Monoclinic AgIrPt4Al8 from first principles

AgIrPt4Al8 was built from RhPt2Al4 (R-3m; itself a constructed crystal) by replacing 50% of the Rh by Ir in an ordered pattern, then replacing Rh by Ag.

Method
We optimised the atoms and lattice with plane-wave r2SCAN in our DFT code, keeping the symmetry. For comparison we relaxed it with the hybrid HSE06 (our DFT code), PBEsol (our DFT code) and the machine-learned potential PET-OMat-S.

Computing times, on virtual CPUs of a shared AMD EPYC server
Method | k-points | One run
r2SCAN (our DFT code) | 8×5×5 | 96 s on 1 CPU
PBEsol (our DFT code) | 8×5×5 | 60 s on 1 CPU
SCAN (VASP) | 8×5×5 | not given
HSE06 (our DFT code) | 8×5×5 | 60 s on 8 CPUs
HSE03 (our DFT code) | 8×5×5 | 62 s on 8 CPUs
PET-OMat-S | n/a | under 1 s on 1 CPU
One run is the wall time to compute the 14-atom cell from scratch, at fixed geometry with those k-points, plus any analysis of its bands, orbitals and charges, which differs between methods.

HSE06 tends to make a metal's bands too wide and its moments too large, so a GGA is often nearer to measurement. The density of states is a broadened average over interpolated bands, and can be 20% or more from the value at the Fermi level itself.

Structure
data_AgIrPt4Al8
_symmetry_space_group_name_H-M 'P2/m'
_symmetry_Int_Tables_number 10
_cell_length_a 7.319
_cell_length_b 4.259
_cell_length_c 7.397
_cell_angle_alpha 90
_cell_angle_beta 109.67
_cell_angle_gamma 90
loop_
_atom_site_label
_atom_site_fract_x
_atom_site_fract_y
_atom_site_fract_z
Al1 0.3864 0 0.1265
Al2 0.6091 0.5 0.3683
Al3 0.8582 0.5 0.1141
Al4 0.1507 0 0.3786
Ir1 0 0 0
Ag1 0 0.5 0.5
Pt1 0.7507 0 0.2487
Pt2 0.2482 0.5 0.2481

Stability
At 0 K, PBEsol finds no imaginary vibration at the zone centre.

Properties
Property | r2SCAN | HSE06 | PBEsol | PET-OMat-S
Formation energy (eV/atom) | −0.902 | −0.976 | −0.834 | −0.842
Volume per atom (Å³) | 15.51 | 15.46 | 15.42 | 15.81
Bulk modulus (GPa) | 167 | n/a | 165 | 148
Density of states within 0.4 eV of E_F (states/eV per atom) | 0.25 | 0.21 | 0.26 | n/a
Shear modulus (GPa) | 75 | n/a | 70 | 70
Debye temperature from elasticity (K) | 368 | n/a | 354 | 354

It has no band gap in r2SCAN. It has none in HSE06 or HSE03 either.